Relaxed structures: Pnma Cr3C(011) on Pna21 MgSiN2(010)

2 cells of Cr3C(011) on 3 of MgSiN2(010), with [100] along [001]; the film is strained by −0.6% and −4.1% in the plane and +2.9% along its normal. The learned potential PET-MAD placed the film on the substrate, for up to three pairs of terminations. DFT then relaxed up to 6 Å on each side of the interface, with the rest of the substrate held and the rest of the film rigid, and the same atoms of each slab alone.

The interface (32 C, 96 Cr, 36 Mg, 72 N and 36 Si atoms), relaxed in r2SCAN+rVV10:
272
Lattice="4.9739 0 0 0 15.7826 0 0 0 48" pbc="T T F"
N 2.893 2.103 7.299
N 2.893 7.364 7.299
N 2.893 12.625 7.299
Mg 4.916 2.171 7.455
Mg 4.916 7.432 7.455
Mg 4.916 12.693 7.455
N 0.722 0.272 7.694
N 0.722 5.533 7.694
N 0.722 10.794 7.694
Si 2.347 0.647 7.791
Si 2.347 5.908 7.791
Si 2.347 11.169 7.791
N 3.202 4.99 8.922
N 3.202 10.251 8.922
N 3.202 15.511 8.922
Mg 2.475 3.116 9.032
Mg 2.475 8.377 9.032
Mg 2.475 13.637 9.032
Si 4.932 4.886 9.094
Si 4.932 10.147 9.094
Si 4.932 15.408 9.094
N 0.377 3.203 9.276
N 0.377 8.464 9.276
N 0.377 13.725 9.276
N 0.383 0.575 10.514
N 0.383 5.836 10.514
N 0.383 11.097 10.514
Si 4.906 2.266 10.692
Si 4.906 7.527 10.692
Si 4.906 12.788 10.692
Mg 2.491 0.452 10.757
Mg 2.491 5.713 10.757
Mg 2.491 10.974 10.757
N 3.179 2.385 10.886
N 3.179 7.646 10.886
N 3.179 12.907 10.886
N 0.697 2.888 12.119
N 0.697 8.149 12.119
N 0.697 13.41 12.119
Si 2.422 3 12.315
Mg 4.971 4.82 12.298
Si 2.422 8.261 12.315
Mg 4.971 10.081 12.298
Si 2.422 13.522 12.315
Mg 4.971 15.341 12.298
N 2.87 4.688 12.507
N 2.87 9.949 12.507
N 2.87 15.21 12.507
N 2.87 2.057 13.727
N 2.87 7.318 13.727
N 2.87 12.579 13.727
Si 2.422 0.37 13.92
Mg 4.971 2.189 13.937
Si 2.422 5.631 13.92
Mg 4.971 7.45 13.937
Si 2.422 10.892 13.92
Mg 4.971 12.711 13.937
N 0.694 0.257 14.112
N 0.694 5.518 14.112
N 0.694 10.779 14.112
N 3.18 5.004 15.345
N 3.18 10.265 15.345
N 3.18 15.525 15.345
Mg 2.485 3.072 15.52
Si 4.909 4.891 15.537
Mg 2.485 8.332 15.52
Si 4.909 10.152 15.537
Mg 2.485 13.593 15.52
Si 4.909 15.413 15.537
N 0.383 3.204 15.73
N 0.383 8.464 15.73
N 0.383 13.725 15.73
N 0.383 0.573 16.95
N 0.383 5.834 16.95
N 0.383 11.095 16.95
Si 4.909 2.261 17.142
Si 4.909 7.521 17.142
Si 4.909 12.782 17.142
Mg 2.485 0.441 17.159
Mg 2.485 5.702 17.159
Mg 2.485 10.963 17.159
N 3.18 2.373 17.335
N 3.18 7.634 17.335
N 3.18 12.895 17.335
N 0.694 2.888 18.567
N 0.694 8.148 18.567
N 0.694 13.409 18.567
Mg 4.971 4.82 18.743
Mg 4.971 10.081 18.743
Mg 4.971 15.341 18.743
Si 2.422 3 18.76
Si 2.422 8.261 18.76
Si 2.422 13.522 18.76
N 2.87 4.688 18.952
N 2.87 9.949 18.952
N 2.87 15.21 18.952
N 2.87 2.057 20.172
N 2.87 7.318 20.172
N 2.87 12.579 20.172
Si 2.411 0.376 20.363
Mg 0.006 2.201 20.384
Si 2.451 5.633 20.389
Mg 0.022 7.464 20.416
Si 2.409 10.884 20.357
Mg 4.941 12.69 20.362
N 0.681 0.264 20.537
N 0.723 5.529 20.595
N 0.679 10.762 20.558
N 3.229 5.047 21.846
N 3.155 10.218 21.761
N 3.155 15.533 21.785
Mg 2.392 13.622 21.897
Si 4.88 15.402 21.945
Mg 2.522 3.081 21.965
Si 4.968 4.928 22.045
Mg 2.511 8.304 21.983
Si 4.873 10.145 21.981
N 0.301 13.717 22.123
N 0.422 3.229 22.182
N 0.439 8.485 22.266
N 0.417 0.542 23.34
N 0.257 11.129 23.358
Si 4.964 2.218 23.544
N 0.48 5.873 23.495
Mg 2.314 10.953 23.518
Si 4.742 12.805 23.526
N 3.003 12.855 23.647
Mg 2.484 0.335 23.663
N 3.245 2.258 23.721
Mg 2.636 5.755 23.724
Si 0.034 7.573 23.724
N 3.276 7.722 23.826
N 0.786 2.82 24.939
N 0.478 13.445 24.96
Si 2.494 2.938 25.079
Si 2.222 13.343 25.136
N 0.775 8.255 25.213
Si 2.563 8.398 25.242
Mg 4.703 10.331 25.155
Mg 0.01 15.471 25.166
Mg 0.372 4.809 25.335
N 3.007 4.608 25.449
N 2.651 10.167 25.404
N 2.862 14.976 25.451
Cr 3.953 13.661 26.78
Cr 1.109 1.938 26.915
Cr 3.449 5.851 26.886
Cr 1.353 9.793 26.925
Cr 3.015 11.531 27.03
Cr 2.095 15.514 27.124
Cr 2.951 3.583 27.226
Cr 1.827 7.399 27.17
C 0.413 5.98 27.348
C 4.44 10.101 27.539
C 4.298 2.148 27.604
Cr 4.598 8.022 27.675
C 0.69 14.142 27.676
Cr 0.355 11.949 27.758
Cr 4.714 0.144 27.86
Cr 0.15 4.026 28.025
Cr 2.807 1.427 28.612
Cr 2.021 5.394 28.616
Cr 2.865 9.349 28.562
Cr 2.161 13.302 28.567
C 1.917 11.121 28.731
C 3.057 7.17 28.759
C 3.126 15.055 28.841
C 1.823 3.171 28.854
Cr 4.572 5.96 29.245
Cr 0.372 9.827 29.306
Cr 4.606 13.766 29.307
Cr 0.338 1.921 29.391
Cr 1.353 7.694 29.738
Cr 3.612 11.598 29.712
Cr 3.523 3.757 29.825
Cr 1.363 15.532 29.762
Cr 3.857 8.138 30.384
Cr 1.124 12.065 30.373
Cr 3.846 0.215 30.459
Cr 1.053 4.202 30.472
Cr 2.114 2.058 30.95
Cr 2.812 6.009 30.941
Cr 2.136 9.929 30.947
Cr 2.827 13.857 30.955
C 0.591 0.78 31.326
C 0.583 8.686 31.317
C 4.381 12.605 31.289
C 4.332 4.769 31.352
Cr 0.331 6.505 31.629
Cr 4.614 10.438 31.626
Cr 0.335 14.365 31.639
Cr 4.61 2.542 31.661
Cr 2.832 3.94 32.396
Cr 2.115 7.889 32.395
Cr 2.832 11.832 32.396
Cr 2.115 15.78 32.395
C 3.068 1.751 32.696
C 1.877 5.696 32.696
C 3.068 9.642 32.696
C 1.877 13.588 32.696
Cr 4.593 0.5 33.071
Cr 0.352 4.444 33.071
Cr 4.593 8.392 33.071
Cr 0.352 12.336 33.071
Cr 1.348 2.287 33.56
Cr 3.597 6.232 33.558
Cr 1.348 10.178 33.56
Cr 3.597 14.123 33.558
Cr 3.834 2.745 34.251
Cr 1.108 6.692 34.251
Cr 3.834 10.637 34.251
Cr 1.108 14.583 34.251
Cr 2.836 0.588 34.739
Cr 2.106 4.533 34.738
Cr 2.836 8.479 34.739
Cr 2.106 12.425 34.738
C 0.58 3.28 35.115
C 4.364 7.226 35.116
C 0.58 11.171 35.115
C 4.364 15.118 35.116
Cr 0.344 1.091 35.414
Cr 4.597 5.033 35.413
Cr 0.344 8.982 35.414
Cr 4.597 12.925 35.413
Cr 2.137 2.516 36.143
Cr 2.806 6.461 36.141
Cr 2.137 10.407 36.143
Cr 2.806 14.352 36.141
C 1.879 0.337 36.523
C 3.064 4.282 36.521
C 1.879 8.229 36.523
C 3.064 12.174 36.521
Cr 4.618 3.022 36.878
Cr 0.323 6.969 36.88
Cr 4.618 10.914 36.878
Cr 0.323 14.86 36.88
Cr 3.573 0.891 37.391
Cr 1.37 4.837 37.392
Cr 3.573 8.783 37.391
Cr 1.37 12.728 37.392
Cr 1.059 1.376 38.042
Cr 3.881 5.321 38.039
Cr 1.059 9.267 38.042
Cr 3.881 13.212 38.039
Cr 2.816 3.142 38.47
Cr 2.123 7.085 38.468
Cr 2.816 11.033 38.47
Cr 2.123 14.976 38.468
C 4.313 1.857 39.021
C 0.626 5.803 39.022
C 4.313 9.749 39.021
C 0.626 13.694 39.022
Cr 0.332 3.651 39.27
Cr 4.605 7.593 39.273
Cr 0.332 11.543 39.27
Cr 4.605 15.485 39.273
Cr 2.716 0.99 40.004
Cr 2.223 4.94 40.006
Cr 2.716 8.881 40.004
Cr 2.223 12.831 40.006
C 1.854 2.877 40.236
C 3.082 6.826 40.242
C 1.854 10.768 40.236
C 3.082 14.717 40.242
Cr 0.504 1.481 40.608
Cr 4.43 5.422 40.606
Cr 0.504 9.373 40.608
Cr 4.43 13.313 40.606
Cr 3.712 3.146 40.776
Cr 1.224 7.095 40.776
Cr 3.712 11.037 40.776
Cr 1.224 14.987 40.776

The strained slab of Pnma Cr3C(011) alone (32 C and 96 Cr atoms), relaxed in r2SCAN+rVV10:
128
Lattice="4.9739 0 0 0 15.7826 0 0 0 26.88" pbc="T T F"
Cr 1.213 2.043 6.581
Cr 3.711 5.986 6.58
Cr 1.213 9.934 6.581
Cr 3.711 13.877 6.58
Cr 3.007 3.668 6.729
Cr 1.919 7.616 6.731
Cr 3.007 11.559 6.729
Cr 1.919 15.507 6.731
C 4.319 2.219 6.981
C 0.606 6.166 6.98
C 4.319 10.111 6.981
C 0.606 14.057 6.98
Cr 4.698 0.204 7.321
Cr 0.228 4.152 7.321
Cr 4.698 8.096 7.321
Cr 0.228 12.043 7.321
Cr 2.849 1.521 8.096
Cr 2.077 5.467 8.094
Cr 2.849 9.412 8.096
Cr 2.077 13.358 8.094
C 1.835 3.292 8.318
C 3.091 7.237 8.319
C 1.835 11.183 8.318
C 3.091 15.128 8.319
Cr 0.328 2.013 8.852
Cr 4.597 5.96 8.852
Cr 0.328 9.905 8.851
Cr 4.598 13.851 8.852
Cr 3.545 3.799 9.312
Cr 1.382 7.745 9.312
Cr 3.544 11.69 9.312
Cr 1.382 15.636 9.312
Cr 3.854 0.308 9.933
Cr 1.071 4.255 9.933
Cr 3.854 8.2 9.933
Cr 1.071 12.146 9.933
Cr 2.111 2.105 10.488
Cr 2.813 6.05 10.488
Cr 2.111 9.996 10.488
Cr 2.813 13.941 10.488
C 0.574 0.854 10.856
C 4.352 4.8 10.856
C 0.574 8.745 10.856
C 4.352 12.691 10.856
Cr 4.609 2.617 11.172
Cr 0.316 6.562 11.173
Cr 4.609 10.508 11.172
Cr 0.316 14.454 11.173
Cr 2.105 0.071 11.932
Cr 2.822 4.014 11.932
Cr 2.105 7.962 11.932
Cr 2.822 11.905 11.932
C 3.058 1.824 12.232
C 1.867 5.77 12.232
C 3.058 9.715 12.232
C 1.867 13.661 12.232
Cr 4.583 0.574 12.607
Cr 0.342 4.518 12.607
Cr 4.583 8.465 12.607
Cr 0.342 12.409 12.607
Cr 1.338 2.36 13.096
Cr 3.587 6.306 13.094
Cr 1.338 10.251 13.096
Cr 3.587 14.197 13.094
Cr 3.825 2.819 13.787
Cr 1.098 6.765 13.787
Cr 3.825 10.71 13.787
Cr 1.098 14.657 13.787
Cr 2.826 0.661 14.276
Cr 2.096 4.607 14.274
Cr 2.826 8.553 14.276
Cr 2.096 12.498 14.274
C 0.57 3.353 14.652
C 4.354 7.3 14.652
C 0.57 11.245 14.652
C 4.354 15.191 14.652
Cr 4.587 5.107 14.949
Cr 4.587 12.998 14.949
Cr 0.335 1.165 14.95
Cr 0.335 9.056 14.95
Cr 2.127 2.59 15.679
Cr 2.796 6.534 15.678
Cr 2.127 10.481 15.679
Cr 2.796 14.426 15.678
C 1.869 0.411 16.06
C 3.054 4.356 16.058
C 1.869 8.302 16.06
C 3.054 12.247 16.058
Cr 4.608 3.096 16.415
Cr 0.313 7.042 16.416
Cr 4.608 10.987 16.415
Cr 0.313 14.934 16.416
Cr 3.563 0.965 16.927
Cr 1.36 4.91 16.928
Cr 3.563 8.856 16.927
Cr 1.36 12.802 16.928
Cr 1.05 1.45 17.578
Cr 3.872 5.395 17.575
Cr 1.05 9.341 17.578
Cr 3.872 13.286 17.575
Cr 2.807 3.216 18.006
Cr 2.113 7.159 18.004
Cr 2.807 11.107 18.006
Cr 2.113 15.05 18.004
C 4.304 1.931 18.558
C 0.616 5.877 18.558
C 4.304 9.822 18.558
C 0.616 13.768 18.558
Cr 0.323 3.725 18.807
Cr 4.595 7.667 18.809
Cr 0.323 11.616 18.807
Cr 4.595 15.558 18.809
Cr 2.707 1.063 19.54
Cr 2.213 5.014 19.542
Cr 2.707 8.954 19.54
Cr 2.213 12.905 19.542
C 1.845 2.951 19.772
C 3.072 6.9 19.779
C 1.845 10.842 19.772
C 3.072 14.791 19.779
Cr 0.494 1.555 20.145
Cr 4.42 5.495 20.142
Cr 0.494 9.446 20.145
Cr 4.42 13.387 20.142
Cr 3.703 3.22 20.312
Cr 1.214 7.169 20.312
Cr 3.703 11.111 20.312
Cr 1.214 15.06 20.312

The interface (32 C, 96 Cr, 36 Mg, 72 N and 36 Si atoms), relaxed in r2SCAN+rVV10:
272
Lattice="4.9739 0 0 0 15.7826 0 0 0 48" pbc="T T F"
N 0.668 2.891 7.313
N 0.668 8.152 7.313
N 0.668 13.412 7.313
Mg 4.923 4.757 7.468
Mg 4.923 10.018 7.468
Mg 4.923 15.279 7.468
N 2.91 4.677 7.735
N 2.91 9.938 7.735
N 2.91 15.198 7.735
Si 2.206 3.144 7.793
Si 2.206 8.405 7.793
Si 2.206 13.666 7.793
N 2.884 2.048 8.917
N 2.884 7.309 8.917
N 2.884 12.57 8.917
Si 2.416 0.367 9.102
Mg 4.939 2.175 9.085
Si 2.416 5.628 9.102
Mg 4.939 7.436 9.085
Si 2.416 10.888 9.102
Mg 4.939 12.697 9.085
N 0.69 0.256 9.288
N 0.69 5.516 9.288
N 0.69 10.777 9.288
N 3.176 5.019 10.541
N 3.176 10.279 10.541
N 3.176 15.54 10.541
Mg 2.484 3.079 10.74
Si 4.907 4.893 10.72
Mg 2.484 8.339 10.74
Si 4.907 10.154 10.72
Mg 2.484 13.6 10.74
Si 4.907 15.415 10.72
N 0.373 3.203 10.914
N 0.373 8.464 10.914
N 0.373 13.725 10.914
N 0.381 0.576 12.134
N 0.381 5.836 12.134
N 0.381 11.097 12.134
Mg 2.485 0.441 12.348
Si 4.909 2.261 12.331
Mg 2.485 5.702 12.348
Si 4.909 7.521 12.331
Mg 2.485 10.963 12.348
Si 4.909 12.782 12.331
N 3.18 2.373 12.524
N 3.18 7.634 12.524
N 3.18 12.895 12.524
N 0.694 2.888 13.756
N 0.694 8.148 13.756
N 0.694 13.409 13.756
Si 2.422 3 13.948
Mg 4.971 4.82 13.931
Si 2.422 8.261 13.948
Mg 4.971 10.081 13.931
Si 2.422 13.522 13.948
Mg 4.971 15.341 13.931
N 2.87 4.688 14.141
N 2.87 9.949 14.141
N 2.87 15.21 14.141
N 2.87 2.057 15.361
N 2.87 7.318 15.361
N 2.87 12.579 15.361
Si 2.422 0.37 15.554
Mg 4.971 2.189 15.571
Si 2.422 5.631 15.554
Mg 4.971 7.45 15.571
Si 2.422 10.892 15.554
Mg 4.971 12.711 15.571
N 0.694 0.257 15.746
N 0.694 5.518 15.746
N 0.694 10.779 15.746
N 3.18 5.004 16.979
N 3.18 10.265 16.979
N 3.18 15.525 16.979
Mg 2.485 3.072 17.154
Si 4.909 4.891 17.171
Mg 2.485 8.332 17.154
Si 4.909 10.152 17.171
Mg 2.485 13.593 17.154
Si 4.909 15.413 17.171
N 0.383 3.204 17.364
N 0.383 8.464 17.364
N 0.383 13.725 17.364
N 0.383 0.573 18.584
N 0.383 5.834 18.584
N 0.383 11.095 18.584
Mg 2.485 0.441 18.793
Si 4.909 2.261 18.776
Mg 2.485 5.702 18.793
Si 4.909 7.521 18.776
Mg 2.485 10.963 18.793
Si 4.909 12.782 18.776
N 3.18 2.373 18.969
N 3.18 7.634 18.969
N 3.18 12.895 18.969
N 0.694 2.888 20.201
N 0.694 8.148 20.201
N 0.694 13.409 20.201
Si 2.432 2.988 20.387
Mg 0.016 4.833 20.406
Si 2.411 8.276 20.382
Mg 4.941 10.078 20.37
Si 2.426 13.511 20.412
Mg 0.024 15.342 20.402
N 2.866 4.683 20.588
N 2.833 9.965 20.575
N 2.893 15.193 20.605
N 2.926 2.016 21.773
N 2.859 7.348 21.783
N 2.84 12.572 21.839
Si 2.49 0.328 22.043
Mg 0.044 2.169 22.011
Si 2.445 5.675 21.977
Mg 4.916 7.476 22.009
Si 2.352 10.887 21.993
Mg 4.962 12.7 22.012
N 0.731 5.595 22.227
N 0.619 10.76 22.201
N 0.76 0.24 22.255
Mg 2.539 3.135 23.432
N 3.251 5.045 23.365
N 3.062 10.233 23.404
N 3.276 15.458 23.466
Mg 2.328 8.283 23.612
Si 4.775 10.105 23.6
N 0.545 3.306 23.728
Si 4.961 4.974 23.656
Si 0.032 15.36 23.679
N 0.205 8.435 23.802
Mg 2.574 13.502 23.771
N 0.433 13.651 23.825
N 0.555 0.553 25.096
Si 0.047 2.32 25.053
N 3.299 2.438 25.085
N 0.264 10.961 25.062
Mg 2.614 5.498 25.206
N 0.252 5.908 25.189
Mg 2.249 10.73 25.191
Mg 2.781 0.497 25.3
Si 4.651 7.67 25.331
Si 0.036 12.716 25.254
N 2.897 7.682 25.455
N 3.234 12.576 25.667
Cr 3.544 2.98 26.817
Cr 1.004 15.052 26.818
Cr 1.534 6.965 26.871
Cr 3.941 11.061 26.9
Cr 0.553 9.294 27.049
Cr 4.664 5.266 27.127
Cr 0.492 1.505 27.201
C 2.965 14.938 27.218
Cr 4.304 13.476 27.257
Cr 2.145 12.785 27.422
Cr 2.918 8.699 27.467
C 2.025 10.64 27.481
C 1.843 2.838 27.739
C 3.301 6.518 27.819
Cr 2.278 4.848 27.884
Cr 2.714 0.992 28.026
Cr 4.745 7.54 28.521
Cr 0.47 11.459 28.537
Cr 0.327 3.629 28.602
C 4.436 9.667 28.626
Cr 4.677 15.438 28.602
C 0.689 13.595 28.711
C 0.726 5.787 28.809
C 4.373 1.857 28.88
Cr 2.257 14.732 29.111
Cr 2.935 10.961 29.21
Cr 2.199 7.098 29.334
Cr 2.891 3.1 29.433
Cr 3.916 5.324 29.741
Cr 1.183 9.257 29.692
Cr 1.118 1.255 29.805
Cr 3.957 13.12 29.761
Cr 3.676 8.794 30.301
Cr 1.457 12.671 30.365
Cr 3.612 0.804 30.478
Cr 1.415 4.847 30.457
Cr 4.681 2.996 30.945
Cr 0.415 6.995 30.948
Cr 0.445 14.816 30.931
Cr 4.687 10.904 30.953
C 3.148 4.297 31.308
C 1.972 8.256 31.267
C 3.147 12.151 31.312
C 1.919 0.309 31.378
Cr 2.894 6.495 31.636
Cr 2.208 10.398 31.609
Cr 2.892 14.334 31.611
Cr 2.204 2.519 31.651
Cr 0.422 1.123 32.385
Cr 4.679 5.066 32.385
Cr 0.422 9.014 32.385
Cr 4.679 12.957 32.385
C 0.659 3.313 32.685
C 4.442 7.258 32.685
C 0.659 11.204 32.685
C 4.442 15.15 32.685
Cr 2.917 0.619 33.061
Cr 2.183 4.563 33.061
Cr 2.917 8.51 33.061
Cr 2.183 12.454 33.061
Cr 3.913 2.777 33.55
Cr 1.188 6.723 33.548
Cr 3.913 10.668 33.55
Cr 1.188 14.614 33.548
Cr 1.425 2.318 34.24
Cr 3.672 6.263 34.241
Cr 1.425 10.209 34.24
Cr 3.672 14.154 34.241
Cr 4.67 0.53 34.727
Cr 0.427 4.476 34.729
Cr 4.67 8.421 34.727
Cr 0.427 12.367 34.729
C 3.145 1.784 35.105
C 1.954 5.729 35.106
C 3.145 9.675 35.105
C 1.954 13.62 35.106
Cr 2.188 0.03 35.402
Cr 2.909 3.972 35.403
Cr 2.188 7.921 35.402
Cr 2.909 11.864 35.403
Cr 4.701 2.547 36.132
Cr 0.397 6.494 36.131
Cr 4.701 10.439 36.132
Cr 0.397 14.385 36.131
C 0.655 0.781 36.511
C 4.444 4.726 36.513
C 0.655 8.673 36.511
C 4.444 12.618 36.513
Cr 2.208 2.041 36.868
Cr 2.887 5.986 36.87
Cr 2.208 9.933 36.868
Cr 2.887 13.877 36.87
Cr 3.934 0.227 37.382
Cr 1.163 4.172 37.38
Cr 3.934 8.118 37.382
Cr 1.163 12.063 37.38
Cr 3.624 3.687 38.032
Cr 1.472 7.634 38.029
Cr 3.624 11.579 38.032
Cr 1.472 15.525 38.029
Cr 0.407 1.921 38.459
Cr 4.688 5.87 38.458
Cr 0.407 9.813 38.459
Cr 4.688 13.761 38.458
C 1.904 3.206 39.011
C 3.191 7.152 39.012
C 1.904 11.097 39.011
C 3.191 15.043 39.012
Cr 2.897 1.412 39.26
Cr 2.196 5.361 39.262
Cr 2.897 9.303 39.26
Cr 2.196 13.253 39.262
Cr 4.788 0.123 39.995
Cr 0.307 4.074 39.993
Cr 4.788 8.015 39.995
Cr 0.307 11.965 39.993
C 4.419 2.186 40.225
C 0.673 6.129 40.232
C 4.419 10.078 40.225
C 0.673 14.02 40.232
Cr 3.069 3.582 40.598
Cr 2.021 7.533 40.596
Cr 3.069 11.473 40.598
Cr 2.021 15.424 40.596
Cr 1.303 1.917 40.766
Cr 3.788 5.859 40.765
Cr 1.303 9.809 40.766
Cr 3.788 13.751 40.765

The interface (32 C, 96 Cr, 36 Mg, 72 N and 36 Si atoms), relaxed in r2SCAN+rVV10:
272
Lattice="4.9739 0 0 0 15.7826 0 0 0 48" pbc="T T F"
N 0.668 2.891 7.126
N 0.668 8.152 7.126
N 0.668 13.412 7.126
Mg 4.923 4.757 7.281
Mg 4.923 10.018 7.281
Mg 4.923 15.279 7.281
N 2.91 4.677 7.548
N 2.91 9.938 7.548
N 2.91 15.198 7.548
Si 2.206 3.144 7.606
Si 2.206 8.405 7.606
Si 2.206 13.666 7.606
N 2.884 2.048 8.73
N 2.884 7.309 8.73
N 2.884 12.57 8.73
Si 2.416 0.367 8.915
Mg 4.939 2.175 8.898
Si 2.416 5.628 8.915
Mg 4.939 7.436 8.898
Si 2.416 10.888 8.915
Mg 4.939 12.697 8.898
N 0.69 0.256 9.101
N 0.69 5.516 9.101
N 0.69 10.777 9.101
N 3.176 5.019 10.354
N 3.176 10.279 10.354
N 3.176 15.54 10.354
Si 4.907 4.893 10.533
Si 4.907 10.154 10.533
Si 4.907 15.415 10.533
Mg 2.484 3.079 10.553
Mg 2.484 8.339 10.553
Mg 2.484 13.6 10.553
N 0.373 3.203 10.727
N 0.373 8.464 10.727
N 0.373 13.725 10.727
N 0.381 0.576 11.947
N 0.381 5.836 11.947
N 0.381 11.097 11.947
Si 4.909 2.261 12.144
Si 4.909 7.521 12.144
Si 4.909 12.782 12.144
Mg 2.485 0.441 12.161
Mg 2.485 5.702 12.161
Mg 2.485 10.963 12.161
N 3.18 2.373 12.336
N 3.18 7.634 12.336
N 3.18 12.895 12.336
N 0.694 2.888 13.569
N 0.694 8.148 13.569
N 0.694 13.409 13.569
Mg 4.971 4.82 13.744
Mg 4.971 10.081 13.744
Mg 4.971 15.341 13.744
Si 2.422 3 13.761
Si 2.422 8.261 13.761
Si 2.422 13.522 13.761
N 2.87 4.688 13.954
N 2.87 9.949 13.954
N 2.87 15.21 13.954
N 2.87 2.057 15.174
N 2.87 7.318 15.174
N 2.87 12.579 15.174
Si 2.422 0.37 15.367
Mg 4.971 2.189 15.383
Si 2.422 5.631 15.367
Mg 4.971 7.45 15.383
Si 2.422 10.892 15.367
Mg 4.971 12.711 15.383
N 0.694 0.257 15.559
N 0.694 5.518 15.559
N 0.694 10.779 15.559
N 3.18 5.004 16.792
N 3.18 10.265 16.792
N 3.18 15.525 16.792
Mg 2.485 3.072 16.967
Si 4.909 4.891 16.984
Mg 2.485 8.332 16.967
Si 4.909 10.152 16.984
Mg 2.485 13.593 16.967
Si 4.909 15.413 16.984
N 0.383 3.204 17.177
N 0.383 8.464 17.177
N 0.383 13.725 17.177
N 0.383 0.573 18.397
N 0.383 5.834 18.397
N 0.383 11.095 18.397
Mg 2.485 0.441 18.606
Si 4.909 2.261 18.589
Mg 2.485 5.702 18.606
Si 4.909 7.521 18.589
Mg 2.485 10.963 18.606
Si 4.909 12.782 18.589
N 3.18 2.373 18.782
N 3.18 7.634 18.782
N 3.18 12.895 18.782
N 0.694 2.888 20.014
N 0.694 8.148 20.014
N 0.694 13.409 20.014
Si 2.418 3.004 20.226
Mg 4.951 4.812 20.183
Si 2.423 8.235 20.222
Mg 0.002 10.063 20.176
Si 2.424 13.537 20.187
Mg 0.01 15.36 20.197
N 2.849 4.694 20.419
N 2.889 9.918 20.388
N 2.872 15.225 20.404
N 2.898 12.561 21.555
N 2.863 2.114 21.673
N 2.837 7.281 21.66
Si 2.451 0.421 21.82
Mg 0.002 7.414 21.84
Si 2.451 10.885 21.778
Mg 4.968 12.683 21.774
Mg 4.951 2.259 21.86
Si 2.375 5.58 21.86
N 0.724 0.358 21.971
N 0.635 5.433 22.043
N 0.73 10.774 21.96
N 3.232 10.292 23.203
Mg 2.453 13.619 23.23
N 3.229 15.543 23.207
N 3.089 4.951 23.314
Mg 2.529 8.391 23.446
Si 4.96 10.171 23.4
Si 4.97 15.491 23.365
Si 4.819 4.839 23.476
N 0.448 13.82 23.465
N 0.416 8.483 23.591
Mg 2.39 2.927 23.713
N 0.212 3.14 23.79
N 0.486 11.243 24.691
N 0.344 5.825 24.821
Si 4.859 12.861 24.764
N 0.303 0.512 24.884
Mg 2.571 10.998 25.007
N 3.185 13.056 25.002
Mg 2.578 5.912 25.097
Si 0.05 7.58 25.077
Si 4.694 2.148 25.175
Mg 3.185 15.236 25.293
N 3.286 7.959 25.384
N 3.005 1.962 25.74
Cr 0.496 4.728 26.542
Cr 1.47 0.829 26.656
Cr 1.754 8.265 26.686
Cr 0.623 11.942 26.706
C 0.422 2.676 26.812
Cr 4.079 8.901 27.048
Cr 3.281 12.736 26.968
C 1.585 13.584 27.097
C 1.804 6.077 27.198
C 0.776 9.873 27.197
Cr 3.893 1.086 27.373
Cr 3.398 4.915 27.514
Cr 2.252 2.828 27.635
Cr 0.011 14.441 27.709
Cr 2.468 10.557 27.817
Cr 0.07 6.791 27.935
Cr 2.52 14.985 28.101
Cr 4.799 3.235 28.578
Cr 2.581 7.238 28.569
Cr 4.842 11.079 28.598
Cr 0.813 0.984 28.86
Cr 1.48 5.028 28.981
Cr 0.784 8.947 29.045
Cr 1.585 12.833 28.995
C 4.198 15.537 29.2
C 3.011 3.698 29.336
C 3.087 11.587 29.433
Cr 3.272 1.521 29.594
C 4.302 7.651 29.563
Cr 4.002 13.388 29.589
Cr 3.968 5.478 29.733
Cr 3.338 9.405 29.672
Cr 0.827 14.784 30.307
Cr 1.494 2.899 30.381
Cr 0.849 6.837 30.493
Cr 1.547 10.801 30.482
C 1.733 0.761 30.699
C 0.539 4.634 30.737
C 1.806 8.603 30.729
C 0.546 12.558 30.71
Cr 3.278 15.277 30.99
Cr 3.983 3.386 31.126
Cr 3.291 7.345 31.214
Cr 4.012 11.303 31.156
Cr 0.035 1.255 31.605
Cr 2.272 5.185 31.619
Cr 0.057 9.154 31.609
Cr 2.271 13.135 31.588
Cr 2.524 1.74 32.286
Cr 4.771 5.687 32.286
Cr 2.524 9.632 32.286
Cr 4.771 13.578 32.286
Cr 0.795 3.528 32.773
Cr 1.525 7.474 32.775
Cr 0.795 11.42 32.773
Cr 1.525 15.365 32.775
C 4.243 2.275 33.15
C 3.053 6.221 33.151
C 4.243 10.166 33.15
C 3.053 14.113 33.151
Cr 4.008 0.086 33.449
Cr 3.286 4.028 33.448
Cr 4.008 7.977 33.449
Cr 3.286 11.92 33.448
Cr 0.804 1.495 34.229
Cr 1.521 5.438 34.23
Cr 0.804 9.387 34.229
Cr 1.521 13.33 34.23
C 1.757 3.249 34.53
C 0.566 7.194 34.53
C 1.757 11.14 34.53
C 0.566 15.086 34.53
Cr 3.282 1.998 34.905
Cr 4.015 5.942 34.905
Cr 3.282 9.89 34.905
Cr 4.015 13.834 34.905
Cr 0.037 3.785 35.394
Cr 2.286 7.73 35.392
Cr 0.037 11.676 35.394
Cr 2.286 15.621 35.392
Cr 4.752 0.33 36.06
Cr 2.541 4.274 36.062
Cr 4.752 8.221 36.06
Cr 2.541 12.166 36.062
Cr 1.507 2.151 36.569
Cr 0.815 6.096 36.57
Cr 1.507 10.042 36.569
Cr 0.815 13.987 36.57
C 3.057 0.892 36.917
C 4.239 4.837 36.916
C 3.057 8.783 36.917
C 4.239 12.728 36.916
Cr 3.994 2.655 37.269
Cr 3.298 6.598 37.266
Cr 3.994 10.547 37.269
Cr 3.298 14.49 37.266
Cr 1.508 0.146 37.994
Cr 0.814 4.096 37.994
Cr 1.508 8.037 37.994
Cr 0.814 11.987 37.994
C 0.587 1.908 38.367
C 1.734 5.855 38.37
C 0.587 9.799 38.367
C 1.734 13.747 38.37
Cr 3.989 0.645 38.709
Cr 3.308 4.595 38.71
Cr 3.989 8.536 38.709
Cr 3.308 12.486 38.71
Cr 2.311 2.446 39.263
Cr 0.01 6.396 39.274
Cr 2.311 10.338 39.263
Cr 0.01 14.287 39.274
Cr 4.787 2.963 39.881
Cr 2.503 6.911 39.884
Cr 4.787 10.854 39.881
Cr 2.503 14.802 39.884
Cr 0.804 0.765 40.289
Cr 1.509 4.701 40.285
Cr 0.804 8.656 40.289
Cr 1.509 12.592 40.285
C 3.142 3.656 40.626
C 4.149 7.607 40.63
C 3.142 11.548 40.626
C 4.149 15.498 40.63
Cr 3.138 1.389 40.915
Cr 4.146 5.334 40.917
Cr 3.138 9.28 40.915
Cr 4.146 13.226 40.917
